Relaxed structures: Fm-3m Pt(100) on P21/c NdS2(010)

8 cells of Pt(100) on 1 of NdS2(010), with [010] along [001]; the film is strained by +2.9% and +2.1% in the plane and −4.2% along its normal. The learned potential PET-MAD placed the film on the substrate, for up to three pairs of terminations. DFT then relaxed up to 6 Å on each side of the interface, with the rest of the substrate held and the rest of the film rigid, and the same atoms of each slab alone.

The interface (22 Nd, 48 Pt and 44 S atoms), relaxed in r2SCAN+rVV10:
114
Lattice="8.0378 0 0 -0.0026 8.0987 0 0 0 48" pbc="T T F"
S 5.048 7.079 7.282
S 7.249 4.089 7.356
Nd 5.267 1.678 7.618
S 0.912 4.153 8.562
S 3.126 1.115 9.235
Nd 3.047 6.403 9.177
S 7.045 1.011 9.437
Nd 6.959 6.142 9.364
S 4.793 4.016 9.461
S 3.198 4.063 10.874
Nd 1.119 1.866 11.077
S 1.04 7.015 11.228
S 5.036 6.941 11.398
Nd 5.079 1.802 11.533
S 7.24 4.055 11.707
S 0.86 4.029 13.033
Nd 2.976 6.281 13.257
S 3.011 1.077 13.371
S 7.029 1.077 13.461
Nd 6.995 6.281 13.574
S 4.879 4.029 13.798
S 3.156 4.07 15.051
Nd 1.041 1.818 15.274
S 1.006 7.022 15.388
S 5.025 7.022 15.478
Nd 5.059 1.818 15.592
S 7.175 4.07 15.816
S 0.86 4.029 17.068
Nd 2.976 6.281 17.292
S 3.011 1.077 17.406
S 7.029 1.077 17.496
Nd 6.995 6.281 17.609
S 4.879 4.029 17.833
S 3.156 4.07 19.086
Nd 1.041 1.818 19.31
S 1.006 7.022 19.423
S 5.025 7.022 19.513
Nd 5.059 1.818 19.627
S 7.175 4.07 19.851
S 0.86 4.029 21.103
Nd 2.976 6.281 21.327
S 3.011 1.077 21.441
S 7.029 1.077 21.531
Nd 6.995 6.281 21.645
S 4.879 4.029 21.868
S 3.156 4.07 23.121
Nd 1.041 1.818 23.345
S 1.006 7.022 23.459
S 5.025 7.022 23.549
Nd 5.059 1.818 23.662
S 7.147 4.051 23.935
S 2.98 1.054 25.34
S 0.741 4.024 25.311
Nd 2.983 6.199 25.355
S 6.999 1.114 25.626
Nd 6.928 6.353 25.671
S 5.001 3.905 26.095
Nd 1.144 1.747 27.232
S 1.013 7.001 27.284
S 3.328 3.917 27.395
S 4.914 7.078 27.43
Nd 5.225 1.667 28.164
Nd 2.89 6.276 29.128
S 2.776 1.044 29.417
S 0.559 3.552 29.47
S 6.967 5.102 29.481
Pt 7.319 1.887 30.323
Pt 5.711 4.002 30.956
Pt 1.417 0.265 31.08
Pt 3.794 2.175 31.125
Pt 7.831 6.304 31.133
Pt 1.872 4.227 31.171
Pt 5.717 0.044 31.307
Pt 3.945 6.081 31.554
Pt 5.846 2.136 33.041
Pt 7.817 4.101 33.035
Pt 3.683 0.163 33.067
Pt 7.792 0.161 33.082
Pt 1.676 2.147 33.055
Pt 3.778 3.99 33.12
Pt 1.723 6.223 33.094
Pt 5.962 6.125 33.167
Pt 3.81 6.164 34.931
Pt 1.77 0.108 34.98
Pt 5.776 0.094 34.968
Pt 3.785 2.091 34.99
Pt 7.79 2.13 34.989
Pt 1.779 4.145 34.974
Pt 5.808 4.122 34.966
Pt 7.835 6.182 35.016
Pt 3.79 0.092 36.83
Pt 7.809 0.092 36.83
Pt 1.78 2.117 36.83
Pt 5.799 2.117 36.83
Pt 3.789 4.142 36.83
Pt 7.808 4.142 36.83
Pt 1.779 6.166 36.83
Pt 5.798 6.166 36.83
Pt 1.783 0.092 38.709
Pt 5.802 0.092 38.709
Pt 3.792 2.117 38.709
Pt 7.811 2.117 38.709
Pt 1.782 4.141 38.709
Pt 5.801 4.141 38.709
Pt 3.79 6.166 38.709
Pt 7.809 6.166 38.709
Pt 3.793 0.093 40.541
Pt 7.812 0.093 40.541
Pt 1.783 2.118 40.541
Pt 5.802 2.118 40.541
Pt 3.792 4.143 40.541
Pt 7.81 4.143 40.541
Pt 1.781 6.167 40.541
Pt 5.8 6.167 40.541

The slab of P21/c NdS2(010) alone (22 Nd and 44 S atoms), relaxed in r2SCAN+rVV10:
66
Lattice="8.0378 0 0 -0.0026 8.0987 0 0 0 35.84" pbc="T T F"
S 5.048 7.079 6.738
S 7.249 4.089 6.811
Nd 5.267 1.678 7.074
S 0.912 4.153 8.018
Nd 3.047 6.403 8.632
S 3.126 1.115 8.691
Nd 6.959 6.142 8.82
S 7.045 1.011 8.893
S 4.793 4.016 8.917
S 3.198 4.063 10.33
Nd 1.119 1.866 10.533
S 1.04 7.015 10.683
S 5.036 6.941 10.854
Nd 5.079 1.802 10.989
S 7.24 4.055 11.163
S 0.86 4.029 12.489
Nd 2.976 6.281 12.713
S 3.011 1.077 12.826
S 7.029 1.077 12.916
Nd 6.995 6.281 13.03
S 4.879 4.029 13.254
S 3.156 4.07 14.507
Nd 1.041 1.818 14.73
S 1.006 7.022 14.844
S 5.025 7.022 14.934
Nd 5.059 1.818 15.048
S 7.175 4.07 15.271
S 0.86 4.029 16.524
Nd 2.976 6.281 16.748
S 3.011 1.077 16.861
S 7.029 1.077 16.951
Nd 6.995 6.281 17.065
S 4.879 4.029 17.289
S 3.156 4.07 18.542
Nd 1.041 1.818 18.765
S 1.006 7.022 18.879
S 5.025 7.022 18.969
Nd 5.059 1.818 19.083
S 7.175 4.07 19.306
S 0.86 4.029 20.559
Nd 2.976 6.281 20.783
S 3.011 1.077 20.897
S 7.029 1.077 20.987
Nd 6.995 6.281 21.1
S 4.879 4.029 21.324
S 3.156 4.07 22.577
Nd 1.041 1.818 22.801
S 1.006 7.022 22.914
S 5.025 7.022 23.004
Nd 5.059 1.818 23.118
S 7.158 4.069 23.358
S 0.828 4.037 24.64
Nd 2.961 6.264 24.786
S 3.006 1.111 24.908
S 7.008 1.06 25.055
Nd 6.921 6.237 25.224
S 4.875 4.03 25.424
S 3.242 4.065 26.826
S 0.99 7.112 26.798
Nd 1.096 1.965 26.893
S 4.894 6.989 26.983
Nd 4.934 1.674 27.052
S 7.124 3.9 27.67
Nd 2.767 6.429 28.578
S 2.975 1.025 28.928
S 0.806 3.959 28.889

The strained slab of Fm-3m Pt(100) alone (48 Pt atoms), relaxed in r2SCAN+rVV10:
48
Lattice="8.0378 0 0 -0.0026 8.0987 0 0 0 22.4" pbc="T T F"
Pt 1.768 0.099 6.612
Pt 5.787 0.099 6.612
Pt 3.777 2.124 6.612
Pt 7.796 2.123 6.612
Pt 1.768 4.147 6.612
Pt 5.787 4.149 6.612
Pt 3.776 6.173 6.612
Pt 7.795 6.173 6.612
Pt 3.778 0.099 8.423
Pt 7.796 0.099 8.424
Pt 1.768 2.123 8.424
Pt 5.787 2.124 8.424
Pt 3.777 4.148 8.424
Pt 7.796 4.148 8.424
Pt 1.766 6.172 8.424
Pt 5.785 6.173 8.424
Pt 1.768 0.098 10.274
Pt 5.787 0.099 10.274
Pt 3.777 2.123 10.274
Pt 7.796 2.123 10.274
Pt 1.767 4.148 10.274
Pt 5.786 4.148 10.274
Pt 3.776 6.173 10.274
Pt 7.795 6.173 10.274
Pt 3.778 0.099 12.139
Pt 7.797 0.099 12.139
Pt 1.768 2.123 12.139
Pt 5.787 2.123 12.139
Pt 3.776 4.148 12.139
Pt 7.795 4.148 12.139
Pt 1.766 6.173 12.139
Pt 5.785 6.173 12.139
Pt 1.77 0.098 14.018
Pt 5.789 0.098 14.018
Pt 3.779 2.123 14.018
Pt 7.798 2.123 14.018
Pt 1.769 4.148 14.018
Pt 5.788 4.148 14.018
Pt 3.778 6.172 14.018
Pt 7.797 6.172 14.018
Pt 3.78 0.099 15.85
Pt 7.799 0.099 15.85
Pt 1.77 2.124 15.85
Pt 5.789 2.124 15.85
Pt 3.779 4.149 15.85
Pt 7.798 4.149 15.85
Pt 1.769 6.173 15.85
Pt 5.788 6.173 15.85

The interface (22 Nd, 48 Pt and 44 S atoms), relaxed in r2SCAN+rVV10:
114
Lattice="8.0378 0 0 -0.0026 8.0987 0 0 0 48" pbc="T T F"
S 0.982 6.957 7.122
S 7.419 3.983 7.315
Nd 0.849 1.5 7.372
S 0.973 3.994 8.685
S 2.995 1.084 9.106
Nd 2.849 6.385 9.103
S 7.011 0.962 9.269
S 4.708 4.085 9.311
Nd 7.053 6.126 9.321
S 3.202 4.089 10.791
Nd 1.06 1.768 11.153
S 0.992 6.938 11.215
Nd 5.061 1.813 11.261
S 5.035 6.992 11.258
S 7.225 4.051 11.613
S 0.86 4.029 12.933
Nd 2.976 6.281 13.156
S 3.011 1.077 13.27
S 7.029 1.077 13.36
Nd 6.995 6.281 13.474
S 4.879 4.029 13.697
S 3.156 4.07 14.95
Nd 1.041 1.818 15.174
S 1.006 7.022 15.288
S 5.025 7.022 15.377
Nd 5.059 1.818 15.491
S 7.175 4.07 15.715
S 0.86 4.029 16.968
Nd 2.976 6.281 17.192
S 3.011 1.077 17.305
S 7.029 1.077 17.395
Nd 6.995 6.281 17.509
S 4.879 4.029 17.733
S 3.156 4.07 18.985
Nd 1.041 1.818 19.209
S 1.006 7.022 19.323
S 5.025 7.022 19.413
Nd 5.059 1.818 19.526
S 7.175 4.07 19.75
S 0.86 4.029 21.003
Nd 2.976 6.281 21.227
S 3.011 1.077 21.34
S 7.029 1.077 21.43
Nd 6.995 6.281 21.544
S 4.879 4.029 21.768
S 3.156 4.07 23.02
Nd 1.041 1.818 23.244
S 1.006 7.022 23.358
S 5.025 7.022 23.448
Nd 5.059 1.818 23.561
S 7.157 4.065 23.794
S 0.84 4.038 25.072
S 3.024 1.094 25.39
Nd 2.974 6.297 25.426
S 7.072 1.127 25.458
Nd 6.981 6.325 25.516
S 4.769 3.993 25.792
Nd 1.051 1.927 27.272
S 3.342 3.955 27.363
S 1.027 7.121 27.356
S 5.025 7.097 27.436
Nd 5.243 1.814 27.57
S 7.2 3.846 27.985
Nd 7.073 6.293 29.119
S 7.304 1.116 29.656
S 2.099 4.04 30.222
Pt 6.005 2.103 31.272
Pt 2.158 1.995 31.364
Pt 0.077 4.092 31.407
Pt 4.104 4.098 31.408
Pt 2.133 6.104 31.36
Pt 0.242 8.056 31.37
Pt 4.125 0.001 31.476
Pt 6.056 6.072 31.647
Pt 2.097 0.032 33.294
Pt 6.14 0.06 33.333
Pt 0.09 2.026 33.296
Pt 4.137 2.016 33.307
Pt 6.123 3.978 33.294
Pt 0.104 6.106 33.341
Pt 2.086 4.044 33.388
Pt 4.041 6.096 33.379
Pt 0.093 0.01 35.188
Pt 4.102 0.005 35.209
Pt 2.099 2.03 35.215
Pt 6.122 2.032 35.201
Pt 4.104 4.042 35.192
Pt 0.084 4.054 35.212
Pt 2.076 6.083 35.217
Pt 6.105 6.065 35.186
Pt 2.094 0.002 37.05
Pt 6.113 0.002 37.05
Pt 0.084 2.026 37.05
Pt 4.103 2.026 37.05
Pt 2.093 4.051 37.05
Pt 6.112 4.051 37.05
Pt 0.083 6.076 37.05
Pt 4.102 6.076 37.05
Pt 0.087 0.002 38.929
Pt 4.106 0.002 38.929
Pt 2.096 2.026 38.929
Pt 6.114 2.026 38.929
Pt 0.086 4.051 38.929
Pt 4.104 4.051 38.929
Pt 2.094 6.076 38.929
Pt 6.113 6.076 38.929
Pt 2.097 0.003 40.761
Pt 6.116 0.003 40.761
Pt 0.087 2.027 40.761
Pt 4.106 2.027 40.761
Pt 2.095 4.052 40.761
Pt 6.114 4.052 40.761
Pt 0.085 6.077 40.761
Pt 4.104 6.077 40.761

The slab of P21/c NdS2(010) alone (22 Nd and 44 S atoms), relaxed in r2SCAN+rVV10:
66
Lattice="8.0378 0 0 -0.0026 8.0987 0 0 0 35.84" pbc="T T F"
S 0.982 6.957 6.681
Nd 0.849 1.5 6.931
S 7.419 3.983 6.874
S 0.973 3.994 8.244
S 2.995 1.084 8.664
Nd 2.849 6.385 8.661
S 7.011 0.962 8.828
S 4.708 4.085 8.87
Nd 7.053 6.126 8.879
S 3.202 4.089 10.349
Nd 1.06 1.768 10.711
Nd 5.061 1.813 10.819
S 0.992 6.938 10.773
S 5.035 6.992 10.817
S 7.225 4.051 11.171
S 0.86 4.029 12.491
Nd 2.976 6.281 12.715
S 3.011 1.077 12.829
S 7.029 1.077 12.918
Nd 6.995 6.281 13.032
S 4.879 4.029 13.256
S 3.156 4.07 14.509
Nd 1.041 1.818 14.732
S 1.006 7.022 14.846
S 5.025 7.022 14.936
Nd 5.059 1.818 15.05
S 7.175 4.07 15.274
S 0.86 4.029 16.526
Nd 2.976 6.281 16.75
S 3.011 1.077 16.864
S 7.029 1.077 16.954
Nd 6.995 6.281 17.067
S 4.879 4.029 17.291
S 3.156 4.07 18.544
Nd 1.041 1.818 18.768
S 1.006 7.022 18.881
S 5.025 7.022 18.971
Nd 5.059 1.818 19.085
S 7.175 4.07 19.309
S 0.86 4.029 20.562
Nd 2.976 6.281 20.785
S 3.011 1.077 20.899
S 7.029 1.077 20.989
Nd 6.995 6.281 21.102
S 4.879 4.029 21.326
S 3.156 4.07 22.579
Nd 1.041 1.818 22.803
S 1.006 7.022 22.916
S 5.025 7.022 23.006
Nd 5.059 1.818 23.12
S 7.161 4.067 23.343
S 0.846 4.041 24.624
S 3.003 1.071 24.938
S 7.061 1.125 24.973
Nd 2.991 6.258 24.954
Nd 6.997 6.326 25.05
S 4.837 3.98 25.409
Nd 0.957 1.985 26.84
S 1.042 7.162 26.845
S 3.304 3.954 26.897
Nd 5.236 1.7 27.034
S 5.042 7.025 27.011
S 7.022 4.077 27.438
Nd 7.197 6.592 28.679
S 0.571 4.122 28.828
S 7.113 1.144 28.973
